Relaxed structures from a DFT study of Pt on Si's site in SiO2 (P3221)

They can include metastable forms and reference structures, such as a clean host or a free molecule. Learned potentials proposed many of the starting structures, and made any amorphous part.

A periodic cell (O96PtSi47, net moment 2 μB), relaxed in HSE06:
144
Lattice="-12.2981 4.2602 0 -2.4596 -12.7805 0 7.3788 4.2602 10.8321" pbc="T T T"
Si -6.041 -10.521 0.046
Pt -13.482 -6.298 0.021
Si -6.094 -2.001 0.017
Si -1.107 -1.954 0.002
Si -8.49 -6.334 0.088
O -2.173 -6.126 0.501
O -11.808 -6.853 0.64
O -7.009 -6.05 0.649
O -9.571 -1.808 0.649
O -7.077 2.573 0.614
O -4.641 -1.765 0.665
O -11.977 2.585 0.689
O -4.617 -10.285 0.751
O -12.046 -2.562 1.108
O -2.149 -2.426 1.133
O -4.643 1.741 1.141
O -9.514 1.822 1.12
O -4.584 -6.806 1.165
O -7.105 -2.512 1.165
O -9.346 -6.859 1.352
O -2.06 -10.633 1.692
Si -1.207 -6.528 1.731
Si -6.024 -6.54 1.834
Si -8.559 -2.278 1.812
Si -3.595 -2.229 1.801
Si -10.946 2.047 1.807
Si -6.095 2.025 1.776
Si -10.844 -6.776 1.931
Si -3.662 -10.624 1.998
O -11.449 0.638 2.402
O -6.669 0.658 2.398
O -6.547 -7.896 2.524
O -1.748 -7.846 2.474
O -9.089 -3.646 2.47
O -4.069 -3.621 2.452
O -1.65 0.714 2.548
O -10.995 -5.431 2.805
O -1.125 -5.314 2.789
O -8.74 4.725 2.824
O -5.926 -5.397 2.967
O -8.473 -1.145 2.955
O -3.505 -1.111 2.959
O 1.457 -1.126 2.992
O -5.969 3.111 2.957
O -3.767 -9.492 3.141
Si -10.087 -4.319 3.542
Si -0.147 -4.253 3.502
Si -7.506 -8.548 3.646
Si -5.021 -4.229 3.602
Si -7.54 0.004 3.584
Si -2.65 -8.448 3.67
Si -2.587 0.013 3.652
Si -9.921 4.194 3.781
O -11.109 -3.239 4.161
O -5.984 -3.087 4.199
O -1.029 -3.083 4.161
O -8.467 -7.43 4.287
O -3.486 -7.259 4.337
O -8.491 1.107 4.275
O -3.564 1.092 4.334
O 1.442 1.124 4.316
O -9.185 -4.959 4.717
O 0.714 -4.968 4.66
O -6.546 -0.59 4.71
O -1.692 -9.154 4.76
O -4.105 -4.786 4.807
O -1.611 -0.609 4.772
O -4.162 3.586 4.832
O -9.167 3.529 5.032
Si 1.214 -6.355 5.298
Si -8.584 -6.283 5.407
Si -6.05 -1.976 5.367
Si -1.076 -2.006 5.358
Si 1.305 2.271 5.439
Si -3.603 -6.153 5.488
Si -8.563 2.128 5.52
Si -3.636 2.213 5.488
O -9.572 -1.941 5.808
O -7.134 -5.985 6.041
O -4.602 -1.776 6.044
O 0.375 -1.806 6.022
O -7.098 2.344 6.136
O -2.187 2.44 6.144
O 2.744 2.549 6.109
O -2.167 -5.929 6.172
O 0.279 -6.767 6.545
O -7.102 -2.452 6.489
O -2.09 -2.517 6.489
O -4.655 -6.683 6.585
O 0.296 1.764 6.59
O -7.103 6.007 6.589
O 2.757 -2.69 6.67
O -4.626 1.704 6.658
Si -8.592 -2.236 7.048
Si -3.54 -2.308 7.14
Si -6.12 -6.457 7.205
Si 1.305 -2.3 7.248
Si -1.144 -6.531 7.26
Si -6.073 1.95 7.312
Si -1.143 1.966 7.276
Si 3.758 2.034 7.253
O -3.951 -3.775 7.68
O -1.673 -7.935 7.846
O -9.03 -3.563 7.843
O 0.698 -3.63 7.906
O 3.239 0.67 7.924
O -4.141 4.942 7.874
O 3.609 -5.208 8.009
O -1.588 0.577 7.959
O -6.551 0.605 8.07
O -6.041 -5.295 8.322
O -3.439 -1.23 8.336
O 1.389 -1.128 8.354
O -1.078 3.101 8.42
O -6.017 3.165 8.367
O 3.883 3.168 8.391
O -1.019 -5.498 8.49
Si -4.963 -4.22 8.854
Si 4.499 -4.234 8.916
Si 2.372 -8.473 9.013
Si 2.282 0.021 9.043
Si -0.135 4.25 9.031
Si -5.047 4.267 9.023
Si -0.14 -4.299 9.099
Si -2.564 -0.092 9.056
O -5.727 -2.816 9.173
O 3.629 -3.012 9.511
O 1.452 -7.352 9.701
O -3.54 1.029 9.683
O 1.328 1.152 9.675
O -5.939 5.402 9.727
O -1.057 5.408 9.655
O -1.105 -3.202 9.77
O -4.153 -4.886 10.074
O -4.104 3.566 10.126
O 5.804 3.677 10.135
O 4.924 -5.082 10.223
O 0.857 -4.865 10.235
O 3.179 -0.581 10.244
O 0.791 3.65 10.207
O -1.714 -0.726 10.277
Si 3.702 -2.008 10.776
Si -3.627 2.188 10.805
Si -1.141 6.559 10.778

A periodic cell (O96PtSi47, charge -2), relaxed in HSE06:
144
Lattice="-12.2981 4.2602 0 -2.4596 -12.7805 0 7.3788 4.2602 10.8321" pbc="T T T"
Si -1.092 -1.94 0.02
Si -6.016 -10.511 0.077
Si -8.614 -6.382 0.086
Pt -13.511 -6.355 0.223
O -2.217 -6.077 0.494
O -9.613 -1.844 0.618
O -7.024 2.597 0.612
O -7.143 -6.08 0.683
O -4.648 -1.79 0.662
O -11.982 2.602 0.73
O -4.619 -10.246 0.782
O -9.48 1.891 1.038
O -4.659 -6.806 1.063
O -12.093 -2.597 1.053
O -7.131 -2.5 1.132
O -2.147 -2.429 1.133
O -12.189 -7.475 1.162
O -4.626 1.703 1.152
O -9.535 -6.935 1.267
Si -1.238 -6.512 1.698
Si -6.069 -6.557 1.789
Si -8.592 -2.294 1.777
Si -3.589 -2.231 1.797
Si -6.072 2.021 1.779
Si -10.872 2.116 1.793
Si -3.641 -10.536 2.047
O -2.087 -10.301 1.968
Si -10.989 -6.922 2.005
O -9.096 -3.667 2.437
O -4.066 -3.623 2.443
O -11.324 0.683 2.395
O -6.69 0.656 2.374
O -6.55 -7.915 2.501
O -1.845 -7.711 2.541
O -1.655 0.757 2.536
O -11.036 -5.442 2.723
O -1.045 -5.244 2.685
O -5.926 -5.41 2.917
O -8.509 -1.145 2.907
O -3.49 -1.105 2.944
O 1.596 -1.104 3
O -5.929 3.08 2.984
O -3.983 -9.437 3.219
O -8.476 4.782 3.232
Si -0.063 -4.23 3.44
Si -10.118 -4.371 3.478
Si -7.569 -0.005 3.55
Si -2.73 -8.491 3.643
Si -5.026 -4.251 3.573
Si -2.557 0.024 3.628
Si -7.462 -8.569 3.657
Si -9.837 4.202 3.868
O -11.081 -3.254 4.141
O -0.957 -3.067 4.096
O -6.004 -3.116 4.16
O -8.364 -7.437 4.339
O -8.502 1.101 4.255
O -3.523 -7.31 4.422
O -3.557 1.053 4.359
O 1.455 1.088 4.372
O 0.756 -4.981 4.609
O -1.741 -9.181 4.73
O -9.196 -4.998 4.652
O -6.582 -0.624 4.662
O -1.573 -0.617 4.737
O -4.108 -4.808 4.767
O -4.105 3.569 4.828
O -9.275 3.452 5.181
Si 1.241 -6.364 5.271
Si -6.066 -1.999 5.328
Si -1.065 -2.026 5.318
Si -8.568 -6.266 5.413
Si 1.302 2.283 5.426
Si -3.622 -6.156 5.506
Si -3.61 2.193 5.491
Si -8.589 2.063 5.551
O -9.565 -1.935 5.832
O 0.361 -1.856 6.039
O -4.608 -1.765 5.959
O -7.158 -5.894 6.101
O -7.115 2.308 6.129
O 2.739 2.61 6.096
O -2.177 -5.91 6.175
O -2.166 2.4 6.164
O -2.125 -2.573 6.379
O 0.274 -6.759 6.5
O -7.1 -2.486 6.453
O -4.679 -6.604 6.632
O 0.331 1.785 6.62
O -7.115 6.034 6.578
O 2.737 -2.829 6.666
O -4.624 1.726 6.651
Si -3.564 -2.331 7.063
Si -8.563 -2.224 7.07
Si -1.141 -6.534 7.233
Si 1.313 -2.351 7.246
Si 3.748 2.081 7.236
Si -6.131 -6.349 7.271
Si -6.076 1.945 7.31
Si -1.112 1.962 7.296
O -3.999 -3.788 7.571
O -1.656 -7.951 7.805
O -9.023 -3.567 7.835
O 0.686 -3.652 7.937
O 3.223 0.718 7.907
O -4.146 5.019 7.898
O 3.689 -5.218 8.034
O -1.52 0.579 8.001
O -6.521 0.611 8.06
O -3.382 -1.205 8.197
O 1.425 -1.141 8.309
O -6.021 3.212 8.315
O -6.051 -5.212 8.4
O -1.072 3.115 8.423
O 3.878 3.205 8.385
O -1.001 -5.538 8.489
Si -4.944 -4.089 8.878
Si 2.386 -8.451 9.019
Si 4.583 -4.262 9.002
Si -2.577 -0.104 9.017
Si 2.284 0.023 9.011
Si -5.053 4.289 9.011
Si -0.104 4.254 9.012
Si -0.163 -4.322 9.12
O -5.495 -2.68 9.268
O 3.652 -2.971 9.423
O -3.552 1.036 9.608
O 1.475 -7.323 9.706
O -1.149 -3.222 9.742
O 1.308 1.13 9.662
O -0.992 5.409 9.659
O -5.934 5.407 9.753
O -3.98 -4.859 9.934
O -4.121 3.549 10.096
O 5.787 3.668 10.141
O 3.175 -0.566 10.213
O 0.839 3.64 10.168
O 0.812 -4.868 10.279
O 5.015 -4.941 10.32
O -1.792 -0.758 10.266
Si 3.688 -2.018 10.713
Si -1.076 6.622 10.723
Si -3.669 2.154 10.762
Si 1.285 2.244 10.828

A periodic cell (O96PtSi47, charge -3, net moment 1 μB), relaxed in HSE06:
144
Lattice="-12.2981 4.2602 0 -2.4596 -12.7805 0 7.3788 4.2602 10.8321" pbc="T T T"
Si -8.535 -6.315 0.01
Si -11.026 -2.054 0.013
Si -5.952 -10.458 0.095
Si -6.119 -2.074 0.062
Si -8.529 2.227 0.062
O -2.057 -6.006 0.512
O -12.039 -5.941 0.585
O -9.538 -1.834 0.604
O -11.97 2.452 0.635
O -7.096 -6.052 0.68
O -4.702 -1.755 0.746
O -7.053 2.472 0.658
O -4.578 -10.126 0.853
O -2.153 -11.02 1.126
O -4.602 -6.791 1.115
O -9.601 -6.725 1.148
O -2.201 -2.35 1.064
O -7.132 -2.642 1.18
O -11.996 -2.47 1.194
O -4.575 1.821 1.188
O -9.519 1.854 1.272
Si -6.016 -6.516 1.793
Si -11.057 -6.428 1.784
Si -8.584 -2.308 1.817
Si -3.594 -2.187 1.836
Si -6.031 2.027 1.822
Si -1.168 -6.526 1.928
Si -11.013 2.022 1.866
Si -3.491 -10.643 1.958
O -2.111 -7.903 1.967
O -11.602 -7.819 2.397
O -6.574 -7.855 2.503
O -4.044 -3.563 2.529
O -6.529 0.652 2.48
O -1.609 0.718 2.515
O -1.304 -5.018 2.614
O -9.149 -3.605 2.556
O 0.82 -3.582 2.569
O -8.436 -1.08 2.846
O -5.901 -5.372 2.922
O -10.983 -5.362 2.974
O -3.501 -1.032 2.957
O 1.298 -1.042 2.951
O -5.987 3.166 2.965
O -3.21 -9.673 3.176
O -0.685 -7.23 3.535
Si -7.529 -8.474 3.638
Si -2.186 -8.314 3.576
Si -4.989 -4.256 3.636
Si -0.37 -4.132 3.585
Si -7.519 0.001 3.579
Si -2.588 0.112 3.629
Si -10.022 4.319 3.585
Si -10.152 -4.171 3.753
O -1.236 -2.789 4.007
O -3.334 -7.326 4.244
O -8.445 1.143 4.226
O -3.573 1.254 4.204
O -8.5 -7.375 4.29
O -5.981 -3.151 4.259
O 1.374 1.148 4.328
Pt 0.981 -6.716 4.633
O -6.593 -0.647 4.721
O -9.028 3.649 4.667
O -9.113 -4.903 4.787
O -4.104 -4.889 4.819
O -4.16 3.7 4.824
O -1.547 -9.106 4.883
O 0.191 -4.746 4.913
O -1.763 -0.455 4.896
Si -3.537 -6.288 5.43
Si -8.564 -6.241 5.443
Si -6.142 -2.032 5.409
Si -1.228 -1.917 5.35
Si -8.558 2.278 5.358
Si -3.639 2.303 5.424
Si 1.315 2.279 5.482
O -9.626 -1.875 5.646
O 0.222 -1.747 6.033
O -7.117 2.538 6.03
O -7.09 -6.011 6.055
O -4.708 -1.778 6.102
O -2.207 2.506 6.113
O 2.773 2.403 6.151
O -2.204 -6.002 6.255
O -4.654 -6.853 6.475
O -7.2 -2.495 6.51
O -2.22 -2.507 6.487
O 2.704 -2.444 6.496
O -4.67 1.753 6.536
O 0.27 -7.146 6.607
O 0.274 1.776 6.622
O -7.048 6.037 6.653
Si -8.771 -2.224 6.921
Si -6.066 -6.571 7.169
Si -1.072 -6.634 7.235
Si -3.643 -2.289 7.193
Si 1.256 -2.233 7.169
Si -6.124 1.998 7.182
Si -1.185 1.996 7.248
Si 3.796 2.007 7.311
O 3.135 -7.832 7.748
O -6.665 0.613 7.772
O -4.166 4.848 7.823
O -4.122 -3.674 7.854
O 0.792 -3.571 7.906
O -1.708 0.604 7.869
O -1.777 -7.905 7.993
O 3.331 0.614 7.962
O 3.632 -5.307 8.077
O 1.362 -1.073 8.293
O -6.025 3.101 8.349
O -5.932 -5.484 8.357
O -0.914 -5.509 8.423
O -3.537 -1.189 8.368
O -1.149 3.074 8.444
O 3.851 3.13 8.471
Si -7.656 -0.069 8.86
Si 2.371 -8.472 8.992
Si -5.021 -4.335 9.014
Si -0.072 -4.309 9.042
Si -2.617 -0.046 9.028
Si 2.335 -0.038 9.046
Si -5.068 4.215 9.007
Si -0.217 4.208 9.111
O 3.813 -3.191 9.634
O -5.958 -3.25 9.716
O -1.064 -3.227 9.739
O -3.573 1.048 9.708
O 1.41 1.101 9.715
O -5.979 5.354 9.679
O 1.555 -7.369 9.83
O -1.175 5.29 9.824
O -6.707 -0.815 9.929
O 5.893 3.644 10.021
O -4.054 -4.943 10.149
O -1.639 -0.69 10.135
O -4.092 3.573 10.109
O 0.913 -4.853 10.207
O 3.222 -0.723 10.18
O 0.705 3.556 10.266
Si 3.863 -2.076 10.823
Si -6.105 -2.035 10.769
Si 6.267 2.275 10.775
